Relaxed structures from a DFT study of C on Ge's site in Ge4Se3S (P-1)

They can include metastable forms and reference structures, such as a clean host or a free molecule. Learned potentials proposed many of the starting structures, and made any amorphous part.

A periodic cell (CGe31S8Se24, charge +1, atomic moments summing to 0.6 μB), relaxed in r2SCAN+rVV10:
64
Lattice="-11.7588 0.0165 -0.0215 3.5389 -2.9523 -10.8487 -3.7098 -11.5476 0.0072" pbc="T T T"
Ge -11.749 -13.425 -9.537
Ge -5.881 -13.423 -9.532
Ge -3.453 -10.577 -9.465
Ge -6.947 -7.667 -9.523
Ge -1.069 -7.675 -9.54
Ge -9.325 -10.574 -9.437
Ge -4.503 -4.801 -9.424
Ge 1.361 -4.791 -9.447
Se -2.499 -13.808 -9.255
Se -3.578 -8.034 -9.254
Se -8.379 -13.813 -9.248
Se -5.979 -10.9 -9.238
Se -0.086 -10.916 -9.226
Se -9.445 -8.039 -9.236
Se -7.022 -5.134 -9.241
Se -1.154 -5.144 -9.238
S -8.891 -10.939 -7.063
S -3.002 -10.923 -7.105
S -9.939 -5.136 -7.101
S -4.057 -5.149 -7.056
Se -6.532 -7.993 -7.021
Se -0.647 -7.995 -7.035
Se -7.65 -2.203 -7.029
Se -1.736 -2.216 -7.028
Ge -8.842 -13.351 -6.763
Ge -2.909 -13.338 -6.757
Ge -9.894 -7.544 -6.75
Ge -7.562 -4.734 -6.768
Ge -6.501 -10.545 -6.741
Ge -0.612 -10.546 -6.74
Ge -4.007 -7.572 -6.734
Ge -1.67 -4.754 -6.742
Ge -7.926 -6.971 -4.255
Ge -3.07 -1.218 -4.269
Ge -4.361 -9.733 -4.186
Ge -2.032 -6.876 -4.172
Ge -5.404 -4.02 -4.206
Ge -10.436 -9.678 -4.114
Ge 0.387 -3.759 -4.062
Se -4.256 -12.292 -3.896
Se -5.39 -6.551 -3.89
Se -11.266 -6.346 -3.881
Se -10.56 -12.353 -3.751
S -7.998 -9.388 -3.85
S -1.978 -9.325 -3.84
S -3.002 -3.623 -3.845
S -8.882 -3.126 -3.636
C -8.611 -1.45 -3.272
Se -3.539 -0.71 -1.757
Se -4.934 -9.38 -1.704
Se -2.473 -6.495 -1.655
Se -8.353 -6.447 -1.73
Se -5.886 -3.636 -1.665
Se -9.394 -0.687 -1.685
Se -10.827 -9.264 -1.646
Se -11.873 -3.535 -1.621
Ge -7.452 -9.723 -1.487
Ge -13.327 -9.612 -1.518
Ge -4.991 -6.855 -1.371
Ge -10.865 -6.718 -1.385
Ge -2.647 -3.95 -1.443
Ge -0.214 -1.032 -1.4
Ge -8.359 -3.992 -1.25
Ge -5.963 -1.14 -1.258

A periodic cell (CGe71S18Se54), relaxed in r2SCAN+rVV10:
144
Lattice="7.2487 8.5952 -10.8559 7.1351 8.7137 10.8612 10.3895 -8.62 10.8881" pbc="T T T"
S 5.566 6.373 -7.03
Ge 7.941 6.778 -6.766
Ge 7.568 4.62 -4.117
Ge 10.036 7.586 -4.117
Se 10.097 5.033 -3.848
S 12.424 7.961 -3.794
Se 4.71 2.163 -1.63
Se 10.595 2.156 -1.633
Se 7.136 5.066 -1.628
Se 13.013 5.056 -1.614
Se 9.503 7.935 -1.625
Se 11.921 10.837 -1.628
Ge 2.173 1.837 -1.41
Ge 8.066 1.838 -1.422
Ge 13.959 1.837 -1.418
Ge 6.977 7.611 -1.432
Ge 12.857 7.6 -1.424
Ge 9.411 10.471 -1.351
Ge 11.78 13.384 -1.427
Ge 4.624 4.695 -1.348
Ge 10.5 4.689 -1.346
Ge 6.044 1.044 1.341
Ge 11.967 1.074 1.354
Ge 8.492 3.913 1.437
Ge 10.851 6.833 1.353
Ge 16.714 6.789 1.357
Ge 13.297 9.688 1.438
Ge 15.664 12.613 1.351
Ge 14.361 3.921 1.463
Se 3.532 0.674 1.601
Se 9.467 0.673 1.633
Se 5.96 3.581 1.641
Se 8.337 6.458 1.635
Se 16.66 9.319 1.644
Se 10.768 9.369 1.642
Se 13.151 12.238 1.637
Se 15.582 15.151 1.618
Se 11.836 3.604 1.654
Se 14.202 6.463 1.65
Se 15.679 0.748 1.783
Se 17.72 3.194 1.797
C 17.658 1.17 1.933
S 4.167 -2.237 3.791
S 10.076 -2.23 3.806
Se 6.478 0.696 3.846
Se 18.191 0.726 3.839
S 3.076 3.512 3.825
S 8.924 3.549 3.809
S 14.777 3.573 3.847
Se 17.146 6.436 3.849
Se 5.371 6.472 3.85
S 7.847 9.334 3.795
S 13.731 9.334 3.81
Se 12.386 0.711 3.85
Se 11.253 6.491 3.861
Se 10.202 12.275 3.851
Se 16.079 12.251 3.852
Ge 6.552 -1.855 4.126
Ge 12.466 -1.848 4.132
Ge 3.111 1.093 4.085
Ge 9.004 1.124 4.128
Ge 5.463 3.919 4.137
Ge 11.309 3.938 4.147
Ge 7.901 6.909 4.127
Ge 13.777 6.908 4.145
Ge 10.233 9.716 4.132
Ge 16.121 9.696 4.133
Ge 12.735 12.656 4.134
Ge 14.867 1.16 4.223
Ge 17.156 3.92 4.23
Ge 6.201 -3.989 6.747
Ge 8.676 -1.023 6.746
Ge 5.109 1.789 6.739
Ge 16.868 1.778 6.748
Ge 7.58 4.765 6.744
Ge 9.903 7.566 6.742
Ge 12.37 10.535 6.742
Ge 18.263 10.516 6.741
Ge 12.073 -4.002 6.776
Ge 14.55 -1.023 6.762
Ge 10.988 1.779 6.753
Ge 19.342 4.748 6.766
Ge 13.45 4.763 6.756
Ge 15.788 7.561 6.757
Se 8.727 -3.574 7.019
Se 14.603 -3.579 7.042
Se 7.633 2.208 7.01
Se 13.507 2.208 7.038
Se 19.394 2.194 7.033
Se 12.432 7.982 7.018
Se 18.32 7.965 7.03
S 11.061 -0.647 7.079
S 16.934 -0.648 7.084
S 9.968 5.139 7.066
S 15.838 5.14 7.09
S 21.732 5.126 7.096
S 14.76 10.911 7.067
S 20.648 10.896 7.073
Se 9.232 -6.46 9.25
Se 8.136 -0.676 9.234
Se 10.551 2.233 9.239
Se 16.433 2.226 9.246
Se 7.057 5.106 9.232
Se 12.924 5.104 9.245
Se 9.476 8.008 9.231
Se 15.351 8.01 9.243
Se 11.634 -3.553 9.267
Se 14.011 -0.681 9.251
Se 18.811 5.097 9.254
Se 21.237 8.007 9.275
Ge 10.398 4.778 9.439
Ge 9.125 -3.933 9.517
Ge 11.485 -1.006 9.452
Ge 8.042 1.863 9.514
Ge 13.925 1.853 9.541
Ge 16.284 4.768 9.459
Ge 12.839 7.64 9.522
Ge 18.726 7.633 9.537
Ge 6.964 7.652 9.533
Ge 15.346 -1.839 12.229
Ge 14.317 3.968 12.228
Ge 20.212 4.018 12.233
Ge 11.944 1.044 12.295
Ge 17.812 1.068 12.309
Ge 10.861 6.848 12.286
Ge 16.769 6.837 12.303
Ge 13.007 -4.869 12.355
Ge 22.768 6.87 12.359
Se 12.825 -2.278 12.504
Se 15.28 0.716 12.513
Se 11.8 3.593 12.494
Se 17.685 3.623 12.506
Se 14.239 6.507 12.508
Se 20.192 6.573 12.518
S 12.373 0.669 14.66
Se 14.714 3.627 14.727
Ge 12.434 -1.76 14.98
Ge 14.759 1.067 15.001
Ge 11.363 4.054 14.979
Ge 17.249 4.053 14.997
Ge 14.425 -1.043 17.639
Ge 16.883 1.92 17.625
Se 16.948 -0.635 17.906
S 19.272 2.292 17.957

A periodic cell (CGe71S18Se54, charge +2), relaxed in r2SCAN+rVV10:
144
Lattice="7.2487 8.5952 -10.8559 7.1351 8.7137 10.8612 10.3895 -8.62 10.8881" pbc="T T T"
S 5.565 6.308 -6.979
Se 7.84 9.306 -7.014
Ge 7.931 6.634 -6.753
Ge 7.573 4.615 -4.106
Ge 10.037 7.577 -4.104
Ge 12.354 10.377 -4.103
Se 10.094 5.026 -3.845
S 12.422 7.959 -3.789
Se 4.704 2.166 -1.642
Se 10.6 2.155 -1.63
Se 7.127 5.059 -1.626
Se 13.005 5.052 -1.607
Se 9.506 7.931 -1.617
Se 11.91 10.839 -1.627
Ge 2.167 1.849 -1.456
Ge 8.071 1.828 -1.433
Ge 13.96 1.842 -1.435
Ge 4.616 4.694 -1.353
Ge 6.987 7.598 -1.409
Ge 12.855 7.595 -1.416
Ge 11.774 13.385 -1.433
Ge 10.493 4.688 -1.341
Ge 9.406 10.463 -1.338
Ge 6.03 1.064 1.313
Ge 11.933 1.102 1.343
Ge 10.833 6.846 1.335
Ge 16.68 6.816 1.331
Ge 15.646 12.615 1.323
Ge 8.475 3.932 1.415
Ge 13.266 9.688 1.42
Ge 14.32 3.937 1.462
Se 3.511 0.682 1.597
Se 9.437 0.681 1.615
Se 5.934 3.603 1.631
Se 11.8 3.624 1.643
Se 8.323 6.468 1.625
Se 14.179 6.475 1.631
Se 16.639 9.339 1.64
Se 10.744 9.378 1.635
Se 13.133 12.246 1.628
Se 15.556 15.161 1.621
Se 15.726 0.727 1.775
Se 17.702 3.191 1.87
C 17.314 1.436 2.415
S 4.159 -2.236 3.788
S 10.053 -2.226 3.802
Se 6.439 0.701 3.825
S 8.9 3.567 3.791
S 7.831 9.347 3.795
S 13.711 9.346 3.795
Se 16.058 12.271 3.831
Se 12.274 0.727 3.88
S 3.136 3.519 3.876
S 14.693 3.653 3.919
Se 5.377 6.485 3.856
Se 11.233 6.508 3.851
Se 17.118 6.508 3.855
Se 10.178 12.268 3.857
Ge 6.543 -1.853 4.115
Ge 3.252 1.124 4.09
Ge 8.977 1.147 4.112
Ge 5.536 3.95 4.149
Ge 11.28 3.964 4.138
Ge 7.901 6.927 4.123
Ge 13.751 6.921 4.13
Ge 19.669 6.854 4.144
Ge 10.212 9.714 4.136
Ge 16.09 9.707 4.136
Ge 12.709 12.573 4.141
Ge 12.426 -1.83 4.162
Ge 16.988 4.081 4.525
Ge 14.614 1.323 4.67
Ge 8.647 -1.036 6.742
Ge 10.904 1.752 6.723
Ge 7.571 4.765 6.733
Ge 13.423 4.819 6.701
Ge 9.901 7.569 6.733
Ge 15.814 7.607 6.728
Ge 12.373 10.534 6.732
Ge 18.267 10.527 6.739
Ge 6.189 -3.983 6.751
Ge 12.057 -3.989 6.775
Ge 14.555 -1.036 6.785
Ge 19.336 4.755 6.781
Ge 21.662 7.568 6.791
Ge 16.861 1.778 6.851
Se 8.716 -3.582 7.008
Se 14.598 -3.567 7.037
Se 7.623 2.203 7.007
Se 13.466 2.23 6.983
Se 19.372 2.187 7.034
S 15.843 5.139 7.014
Se 12.438 7.981 7.008
Se 18.335 7.973 7.027
S 11.037 -0.655 7.07
S 16.938 -0.64 7.098
S 9.96 5.135 7.052
S 21.711 5.13 7.093
S 14.763 10.911 7.056
S 20.647 10.901 7.065
Se 9.236 -6.456 9.249
Se 8.135 -0.68 9.237
Se 14.003 -0.69 9.25
Se 10.558 2.233 9.21
Se 7.051 5.109 9.218
Se 12.948 5.084 9.199
Se 9.471 8.015 9.216
Se 15.353 7.993 9.219
Se 11.627 -3.551 9.274
Se 16.424 2.228 9.299
Se 18.806 5.102 9.256
Se 21.238 8.011 9.295
Ge 11.462 -1.005 9.445
Ge 10.411 4.777 9.413
Ge 16.283 4.784 9.425
Ge 9.116 -3.929 9.499
Ge 13.929 1.825 9.544
Ge 8.046 1.858 9.511
Ge 12.847 7.623 9.506
Ge 18.721 7.647 9.538
Ge 6.955 7.655 9.486
Ge 15.356 -1.832 12.241
Ge 14.305 3.966 12.23
Ge 20.197 4.015 12.242
Ge 11.927 1.045 12.292
Ge 17.802 1.073 12.312
Ge 10.852 6.842 12.293
Ge 16.753 6.842 12.3
Ge 13.091 -4.854 12.431
Ge 22.771 6.768 12.437
Se 12.827 -2.302 12.525
Se 15.265 0.721 12.505
Se 11.784 3.591 12.481
Se 17.671 3.629 12.504
Se 14.224 6.507 12.493
Se 20.21 6.581 12.552
S 12.36 0.676 14.654
Se 14.695 3.633 14.722
Ge 14.748 1.072 14.994
Ge 11.349 4.052 14.968
Ge 17.229 4.055 14.992
Ge 16.87 1.924 17.613
Se 16.94 -0.635 17.88
S 19.264 2.302 17.931

A periodic cell (CGe71S18Se54, charge +1, atomic moments summing to 0.6 μB), relaxed in r2SCAN+rVV10:
144
Lattice="7.2487 8.5952 -10.8559 7.1351 8.7137 10.8612 10.3895 -8.62 10.8881" pbc="T T T"
S 5.574 6.344 -7.004
Ge 7.943 6.706 -6.755
Ge 7.571 4.617 -4.107
Ge 10.037 7.584 -4.099
Ge 12.356 10.378 -4.104
Se 10.097 5.032 -3.84
S 12.425 7.959 -3.786
Se 4.705 2.163 -1.632
Se 10.597 2.157 -1.623
Se 7.136 5.065 -1.624
Se 13.012 5.053 -1.606
Se 9.507 7.932 -1.615
Se 11.92 10.835 -1.623
Ge 2.171 1.841 -1.439
Ge 8.069 1.834 -1.42
Ge 13.954 1.841 -1.425
Ge 6.98 7.609 -1.417
Ge 12.856 7.596 -1.414
Ge 11.777 13.382 -1.426
Ge 4.624 4.696 -1.348
Ge 10.5 4.689 -1.338
Ge 9.41 10.467 -1.34
Ge 6.044 1.057 1.329
Ge 11.94 1.094 1.344
Ge 16.694 6.807 1.347
Ge 15.655 12.61 1.336
Ge 8.491 3.927 1.433
Ge 10.844 6.841 1.351
Ge 13.283 9.687 1.437
Ge 14.335 3.941 1.451
Se 3.528 0.676 1.617
Se 9.45 0.683 1.635
Se 5.954 3.594 1.641
Se 8.334 6.467 1.635
Se 14.186 6.474 1.649
Se 10.759 9.374 1.644
Se 13.141 12.245 1.638
Se 15.575 15.157 1.63
Se 11.818 3.619 1.655
Se 16.647 9.329 1.652
Se 15.675 0.742 1.812
Se 17.727 3.195 1.808
C 17.436 1.352 2.261
S 4.166 -2.234 3.801
S 10.075 -2.22 3.811
Se 6.458 0.702 3.841
S 8.914 3.564 3.809
S 7.844 9.339 3.804
S 13.721 9.342 3.812
Se 16.069 12.271 3.844
Se 12.353 0.724 3.856
Se 18.206 0.72 3.897
S 3.111 3.516 3.85
S 14.764 3.593 3.862
Se 5.379 6.48 3.858
Se 11.241 6.498 3.864
Se 17.133 6.459 3.852
Se 10.193 12.27 3.861
Ge 6.553 -1.85 4.132
Ge 12.458 -1.838 4.15
Ge 3.186 1.114 4.099
Ge 8.987 1.142 4.134
Ge 5.507 3.939 4.149
Ge 7.906 6.918 4.131
Ge 10.228 9.713 4.14
Ge 16.105 9.71 4.145
Ge 12.725 12.617 4.146
Ge 11.298 3.952 4.155
Ge 13.762 6.916 4.152
Ge 14.794 1.203 4.326
Ge 17.12 3.972 4.295
Ge 7.584 4.76 6.743
Ge 9.91 7.561 6.738
Ge 12.375 10.531 6.742
Ge 18.262 10.516 6.748
Ge 6.193 -3.986 6.752
Ge 12.07 -3.993 6.782
Ge 8.671 -1.024 6.752
Ge 14.551 -1.025 6.784
Ge 10.977 1.773 6.756
Ge 16.846 1.794 6.825
Ge 13.449 4.768 6.755
Ge 19.335 4.75 6.785
Ge 15.794 7.565 6.762
Ge 21.666 7.555 6.793
Se 8.721 -3.575 7.017
Se 14.604 -3.573 7.046
Se 7.629 2.201 7.012
Se 13.509 2.205 7.027
Se 19.376 2.191 7.044
Se 12.439 7.979 7.017
Se 18.324 7.965 7.036
S 11.059 -0.649 7.084
S 16.935 -0.634 7.101
S 9.971 5.133 7.064
S 15.843 5.133 7.084
S 21.721 5.125 7.101
S 14.765 10.911 7.068
S 20.646 10.898 7.073
Se 9.227 -6.455 9.25
Se 8.134 -0.679 9.242
Se 10.554 2.23 9.241
Se 7.056 5.107 9.23
Se 12.93 5.096 9.243
Se 9.476 8.007 9.223
Se 15.354 8.005 9.247
Se 11.63 -3.559 9.278
Se 14.005 -0.685 9.261
Se 16.429 2.229 9.298
Se 18.811 5.099 9.266
Se 21.24 8.011 9.29
Ge 10.402 4.776 9.435
Ge 9.118 -3.928 9.508
Ge 11.476 -1.011 9.457
Ge 13.917 1.847 9.546
Ge 8.044 1.859 9.517
Ge 16.282 4.78 9.464
Ge 12.843 7.634 9.521
Ge 18.726 7.637 9.544
Ge 6.961 7.65 9.505
Ge 15.36 -1.827 12.237
Ge 14.315 3.97 12.239
Ge 20.203 4.013 12.243
Ge 11.935 1.046 12.303
Ge 17.808 1.073 12.319
Ge 10.865 6.842 12.301
Ge 16.761 6.844 12.308
Ge 13.094 -4.861 12.384
Ge 22.776 6.798 12.392
Se 12.835 -2.294 12.517
Se 15.274 0.722 12.524
Se 11.796 3.595 12.501
Se 17.677 3.629 12.52
Se 14.233 6.511 12.512
Se 20.207 6.576 12.534
S 12.369 0.668 14.667
Se 14.704 3.631 14.737
Ge 12.431 -1.754 14.994
Ge 14.757 1.07 15.011
Ge 11.357 4.055 14.986
Ge 17.238 4.06 15.008
Ge 16.878 1.919 17.623
Se 16.945 -0.639 17.895
S 19.271 2.297 17.945

A periodic cell (CGe31S8Se24, charge +2), relaxed in HSE06:
64
Lattice="-11.7588 0.0165 -0.0215 3.5389 -2.9523 -10.8487 -3.7098 -11.5476 0.0072" pbc="T T T"
Ge -5.913 -13.354 -9.63
Ge -6.963 -7.7 -9.591
Ge -1.098 -7.595 -9.624
Ge -3.497 -10.501 -9.483
Ge -4.497 -4.801 -9.499
Ge -9.232 -10.733 -9.378
Ge 1.54 -4.881 -9.38
Se -8.385 -13.792 -9.309
Se -6.031 -10.826 -9.268
Se -9.475 -8.18 -9.266
Se -3.602 -7.975 -9.274
Se -7.039 -5.143 -9.316
Se -1.031 -5.059 -9.251
Se -2.076 -13.768 -9.149
Se -0.12 -11.318 -9.052
C -12.26 -13.04 -8.517
Se -6.535 -7.934 -7.071
Se -0.673 -7.949 -7.085
S -9.886 -5.282 -7.086
S -4.049 -5.124 -7.139
Se -7.622 -2.24 -7.094
Se -1.853 -2.167 -7.09
S -8.792 -10.958 -7.043
S -3.132 -10.796 -7.014
Ge -8.649 -13.338 -6.793
Ge -6.414 -10.48 -6.755
Ge -9.889 -7.697 -6.769
Ge -4.007 -7.521 -6.771
Ge -7.528 -4.918 -6.844
Ge -1.681 -4.712 -6.778
Ge -0.851 -10.36 -6.383
Ge -3.218 -13.095 -6.233
Ge -4.392 -9.655 -4.2
Ge -7.905 -6.938 -4.156
Ge -2.021 -6.886 -4.177
Ge -11.27 -3.978 -4.155
Ge -10.219 -9.753 -4.138
Ge -5.439 -3.974 -4.12
Ge -8.98 -1.174 -4.075
Ge -3.185 -1.194 -4.147
Se -10.181 -12.303 -3.855
Se -4.348 -12.251 -3.924
S -1.968 -9.332 -3.911
Se -11.251 -6.505 -3.895
Se -5.384 -6.519 -3.866
S -7.845 -9.349 -3.842
S -8.898 -3.569 -3.803
S -3.051 -3.582 -3.801
Se -10.757 -9.359 -1.677
Se -4.838 -9.4 -1.71
Se -8.34 -6.478 -1.664
Se -2.461 -6.491 -1.665
Se -11.822 -3.605 -1.698
Se -3.51 -0.688 -1.67
Se -5.932 -3.611 -1.63
Se -9.422 -0.672 -1.644
Ge -13.28 -9.67 -1.529
Ge -7.359 -9.697 -1.495
Ge -4.952 -6.88 -1.392
Ge -10.849 -6.822 -1.392
Ge -2.59 -3.955 -1.443
Ge -8.461 -3.946 -1.424
Ge -6.011 -1.082 -1.354
Ge -0.151 -1.116 -1.379

A periodic cell (CGe31S8Se24), relaxed in HSE06:
64
Lattice="-11.7588 0.0165 -0.0215 3.5389 -2.9523 -10.8487 -3.7098 -11.5476 0.0072" pbc="T T T"
Ge -5.895 -13.394 -9.57
Ge -6.982 -7.682 -9.562
Ge -1.071 -7.619 -9.563
Ge -3.469 -10.529 -9.451
Ge -4.514 -4.794 -9.491
Ge -9.332 -10.718 -9.43
Ge 1.522 -4.77 -9.415
Se -8.379 -13.8 -9.282
Se -9.489 -8.133 -9.261
Se -7.039 -5.136 -9.294
Se -5.996 -10.871 -9.234
Se -3.581 -7.993 -9.233
Se -1.055 -5.084 -9.25
Se -2.129 -13.731 -9.071
Se -0.107 -11.285 -9.078
C -11.937 -13.265 -8.948
S -8.861 -10.956 -7.079
S -3.045 -10.881 -7.072
Se -6.55 -7.975 -7.056
Se -0.651 -8.009 -7.07
S -9.895 -5.201 -7.095
S -4.046 -5.123 -7.126
Se -7.661 -2.183 -7.098
Se -1.721 -2.208 -7.087
Ge -8.814 -13.358 -6.793
Ge -9.874 -7.618 -6.778
Ge -7.526 -4.757 -6.824
Ge -1.66 -4.747 -6.783
Ge -2.96 -13.275 -6.65
Ge -6.477 -10.518 -6.741
Ge -0.672 -10.522 -6.668
Ge -4.023 -7.528 -6.743
Ge -7.92 -6.926 -4.159
Ge -8.999 -1.148 -4.171
Ge -10.249 -9.737 -4.141
Ge -4.383 -9.721 -4.128
Ge -2.05 -6.932 -4.127
Ge -11.32 -3.951 -4.145
Ge -5.446 -3.947 -4.125
Ge -3.126 -1.151 -4.134
Se -10.185 -12.28 -3.853
Se -11.284 -6.499 -3.861
Se -5.4 -6.494 -3.858
Se -4.323 -12.27 -3.836
S -7.865 -9.329 -3.814
S -1.999 -9.328 -3.779
S -8.943 -3.556 -3.807
S -3.061 -3.559 -3.789
Se -10.772 -9.356 -1.66
Se -4.893 -9.357 -1.657
Se -8.358 -6.453 -1.663
Se -11.852 -3.569 -1.667
Se -9.435 -0.671 -1.683
Se -2.491 -6.456 -1.634
Se -5.967 -3.585 -1.638
Se -3.551 -0.669 -1.646
Ge -7.405 -9.68 -1.452
Ge -13.301 -9.689 -1.429
Ge -10.859 -6.827 -1.366
Ge -4.986 -6.839 -1.367
Ge -8.493 -3.92 -1.44
Ge -2.612 -3.919 -1.428
Ge -6.048 -1.055 -1.354
Ge -0.175 -1.053 -1.332

A periodic cell (CGe31S8Se24, charge +1, net moment 1 μB), relaxed in HSE06:
64
Lattice="-11.7588 0.0165 -0.0215 3.5389 -2.9523 -10.8487 -3.7098 -11.5476 0.0072" pbc="T T T"
Ge -5.901 -13.374 -9.613
Ge -6.963 -7.69 -9.587
Ge -1.084 -7.618 -9.6
Ge -3.484 -10.514 -9.488
Ge -4.498 -4.798 -9.492
Ge -9.242 -10.721 -9.428
Ge 1.538 -4.86 -9.417
Se -8.377 -13.794 -9.284
Se -9.474 -8.154 -9.27
Se -3.592 -7.987 -9.251
Se -7.029 -5.139 -9.296
Se -1.039 -5.09 -9.251
Se -6.009 -10.852 -9.246
Se -2.142 -13.758 -9.081
Se -0.102 -11.295 -9.093
C -12.157 -13.107 -8.65
S -8.831 -10.953 -7.071
S -3.052 -10.87 -7.078
Se -6.541 -7.951 -7.071
Se -0.648 -8.003 -7.093
S -9.885 -5.249 -7.099
S -4.037 -5.122 -7.13
Se -7.645 -2.204 -7.06
Se -1.759 -2.193 -7.107
Ge -8.739 -13.339 -6.787
Ge -9.872 -7.669 -6.776
Ge -7.526 -4.85 -6.83
Ge -1.658 -4.737 -6.781
Ge -6.449 -10.494 -6.739
Ge -4.013 -7.525 -6.747
Ge -3.03 -13.234 -6.568
Ge -0.706 -10.486 -6.621
Ge -4.372 -9.717 -4.151
Ge -7.916 -6.928 -4.162
Ge -10.244 -9.741 -4.14
Ge -2.036 -6.929 -4.138
Ge -11.304 -3.961 -4.148
Ge -5.44 -3.957 -4.126
Ge -3.124 -1.169 -4.136
Ge -9.008 -1.138 -4.104
Se -10.187 -12.285 -3.857
Se -4.306 -12.282 -3.888
Se -11.269 -6.506 -3.874
Se -5.392 -6.505 -3.876
S -7.86 -9.336 -3.832
S -1.978 -9.341 -3.821
S -8.931 -3.55 -3.802
S -3.054 -3.573 -3.796
Se -10.762 -9.355 -1.663
Se -4.876 -9.375 -1.676
Se -8.352 -6.464 -1.667
Se -11.842 -3.582 -1.679
Se -3.536 -0.681 -1.656
Se -2.484 -6.476 -1.641
Se -5.948 -3.595 -1.639
Se -9.437 -0.674 -1.643
Ge -13.292 -9.676 -1.473
Ge -7.391 -9.69 -1.479
Ge -4.982 -6.855 -1.391
Ge -10.854 -6.823 -1.381
Ge -8.479 -3.928 -1.439
Ge -2.604 -3.939 -1.439
Ge -6.035 -1.064 -1.362
Ge -0.186 -1.071 -1.382

A periodic cell (CGe31S8Se24, charge +2), relaxed in DD-RSH-CAM:
64
Lattice="-11.7588 0.0165 -0.0215 3.5389 -2.9523 -10.8487 -3.7098 -11.5476 0.0072" pbc="T T T"
Ge -5.916 -13.354 -9.644
Ge -6.963 -7.699 -9.602
Ge -1.097 -7.591 -9.64
Ge -3.493 -10.506 -9.49
Ge -4.494 -4.81 -9.502
Ge -9.229 -10.747 -9.382
Ge 1.548 -4.879 -9.382
Se -8.39 -13.801 -9.309
Se -6.032 -10.823 -9.271
Se -9.474 -8.189 -9.265
Se -3.601 -7.978 -9.272
Se -7.041 -5.138 -9.319
Se -1.027 -5.052 -9.254
Se -2.075 -13.768 -9.147
Se -0.118 -11.319 -9.052
C -12.259 -13.039 -8.514
Se -6.542 -7.935 -7.069
Se -0.677 -7.949 -7.087
S -9.885 -5.275 -7.08
S -4.048 -5.119 -7.133
Se -7.625 -2.238 -7.087
Se -1.855 -2.171 -7.093
S -8.797 -10.953 -7.037
S -3.129 -10.797 -7.014
Ge -8.649 -13.334 -6.784
Ge -9.891 -7.69 -6.763
Ge -4.01 -7.516 -6.763
Ge -7.525 -4.916 -6.836
Ge -1.678 -4.715 -6.771
Ge -6.417 -10.486 -6.747
Ge -0.85 -10.359 -6.365
Ge -3.214 -13.098 -6.227
Ge -10.22 -9.751 -4.151
Ge -4.399 -9.652 -4.208
Ge -7.9 -6.946 -4.166
Ge -2.019 -6.89 -4.188
Ge -11.27 -3.975 -4.166
Ge -3.182 -1.201 -4.152
Ge -5.441 -3.97 -4.132
Ge -8.978 -1.18 -4.081
Se -10.175 -12.303 -3.856
Se -4.345 -12.248 -3.919
S -1.972 -9.336 -3.915
Se -11.245 -6.505 -3.897
Se -5.375 -6.516 -3.867
S -7.845 -9.357 -3.849
S -8.897 -3.576 -3.809
S -3.051 -3.59 -3.807
Se -10.757 -9.362 -1.678
Se -4.837 -9.406 -1.704
Se -8.341 -6.472 -1.669
Se -2.465 -6.484 -1.67
Se -11.823 -3.609 -1.699
Se -3.51 -0.677 -1.673
Se -5.931 -3.615 -1.627
Se -9.424 -0.665 -1.645
Ge -13.284 -9.66 -1.522
Ge -7.363 -9.686 -1.49
Ge -4.955 -6.884 -1.381
Ge -10.85 -6.824 -1.381
Ge -8.464 -3.939 -1.418
Ge -2.593 -3.946 -1.438
Ge -0.155 -1.117 -1.363
Ge -6.011 -1.084 -1.34

A periodic cell (CGe31S8Se24), relaxed in DD-RSH-CAM:
64
Lattice="-11.7588 0.0165 -0.0215 3.5389 -2.9523 -10.8487 -3.7098 -11.5476 0.0072" pbc="T T T"
Ge -5.895 -13.392 -9.58
Ge -6.983 -7.681 -9.573
Ge -1.071 -7.618 -9.574
Ge -3.466 -10.535 -9.455
Ge -4.512 -4.8 -9.493
Ge -9.329 -10.726 -9.433
Ge 1.525 -4.772 -9.416
Se -8.381 -13.804 -9.281
Se -9.491 -8.138 -9.26
Se -7.041 -5.132 -9.297
Se -1.056 -5.08 -9.251
Se -5.996 -10.866 -9.235
Se -3.582 -7.997 -9.229
Se -2.128 -13.733 -9.068
Se -0.106 -11.284 -9.079
C -11.926 -13.273 -8.957
S -8.864 -10.95 -7.072
S -3.044 -10.877 -7.066
Se -6.555 -7.974 -7.054
Se -0.657 -8.008 -7.068
S -9.896 -5.196 -7.087
S -4.046 -5.118 -7.119
Se -7.664 -2.184 -7.091
Se -1.729 -2.21 -7.086
Ge -8.815 -13.352 -6.782
Ge -9.876 -7.614 -6.77
Ge -7.527 -4.759 -6.813
Ge -1.659 -4.749 -6.772
Ge -6.479 -10.519 -6.73
Ge -0.671 -10.522 -6.658
Ge -4.025 -7.522 -6.731
Ge -2.965 -13.272 -6.641
Ge -10.25 -9.735 -4.153
Ge -7.918 -6.93 -4.17
Ge -8.996 -1.153 -4.183
Ge -4.385 -9.718 -4.137
Ge -2.048 -6.936 -4.137
Ge 0.438 -3.965 -4.135
Ge -5.449 -3.945 -4.137
Ge -3.124 -1.157 -4.142
Se -10.178 -12.28 -3.855
Se -11.279 -6.498 -3.862
Se -5.394 -6.493 -3.861
Se -4.317 -12.269 -3.84
S -7.865 -9.334 -3.821
S -2 -9.333 -3.787
S -8.942 -3.561 -3.812
S -3.062 -3.566 -3.796
Se -10.771 -9.359 -1.659
Se -4.891 -9.363 -1.653
Se -8.357 -6.45 -1.665
Se -11.851 -3.573 -1.666
Se -9.434 -0.666 -1.687
Se -2.492 -6.451 -1.636
Se -5.964 -3.589 -1.636
Se -3.549 -0.664 -1.648
Ge -13.302 -9.68 -1.427
Ge -7.407 -9.674 -1.449
Ge -10.859 -6.827 -1.356
Ge -4.988 -6.842 -1.357
Ge -8.496 -3.915 -1.435
Ge -2.616 -3.911 -1.425
Ge -6.049 -1.056 -1.341
Ge -0.176 -1.055 -1.323
